Relaxed crystal structures

Cs5Ni2B3O10 (P2), relaxed in r2SCAN+U:
{"group": "P2", "cell": {"a": 8.475, "b": 10.459, "c": 5.046, "beta": 90.19}, "sites": [["Ni", "2e", 0.5003, 0.505, 0.2471], ["Cs", "1c", 0.5, 0.1166, 0], ["Cs", "1d", 0.5, 0.8151, 0.5], ["Cs", "2e", 0.214, 0.3051, 0.501], ["Cs", "1a", 0, 0.6091, 0], ["B", "1a", 0, 0.1715, 0], ["B", "2e", 0.148, 0.9629, -0.0009], ["O", "1a", 0, 0.2976, 0], ["O", "1a", 0, 0.9017, 0], ["O", "2e", 0.2848, 0.9048, -0.0023], ["O", "2e", 0.1411, 0.1005, 0], ["O", "2e", 0.3561, 0.4585, 0.9878], ["O", "2e", 0.3565, 0.5462, 0.4873]]}

Cs3NiO2(O2)2 (P-1), relaxed in r2SCAN+U:
{"group": "P-1", "cell": {"a": 10.039, "b": 9.342, "c": 5.204, "alpha": 92.9, "beta": 91.21, "gamma": 83.08}, "sites": [["Ni", "1a", 0, 0, 0], ["Ni", "1b", 0, 0, 0.5], ["Cs", "2i", 0.0927, 0.3261, 0.2467], ["Cs", "2i", 0.3335, 0.0893, 0.6945], ["Cs", "2i", 0.698, 0.2902, 0.9164], ["O", "2i", 0.1273, 0.9898, 0.2648], ["O", "2i", 0.89, 0.0796, 0.2415], ["O", "2i", 0.1764, 0.4423, 0.7675], ["O", "2i", 0.1982, 0.5421, 0.6044], ["O", "2i", 0.533, 0.2262, 0.3851], ["O", "2i", 0.4467, 0.192, 0.2009]]}

CsO2 (Immm), relaxed in r2SCAN+U:
{"group": "Immm", "cell": {"a": 4.149, "b": 4.613, "c": 7.355}, "sites": [["Cs", "2a", 0, 0, 0], ["O", "4i", 0, 0, 0.4096]]}

Rb3NiO2(O2)2 (P-1), relaxed in r2SCAN+U:
{"group": "P-1", "cell": {"a": 10.194, "b": 9.826, "c": 5.037, "alpha": 72.93, "beta": 90.42, "gamma": 122.37}, "sites": [["Ni", "1a", 0, 0, 0], ["Ni", "1b", 0, 0, 0.5], ["Rb", "2i", 0.3957, 0.162, 0.0693], ["Rb", "2i", 0.2289, 0.4198, 0.5396], ["Rb", "2i", 0.7976, 0.2063, 0.2214], ["O", "2i", 0.1466, 0.0467, 0.7368], ["O", "2i", 0.9243, 0.0749, 0.6942], ["O", "2i", -0.0036, 0.4922, 0.6358], ["O", "2i", 0.5751, 0.5245, -0.0227], ["O", "2i", 0.633, 0.1711, 0.7344], ["O", "2i", 0.5594, 0.2112, 0.5372]]}
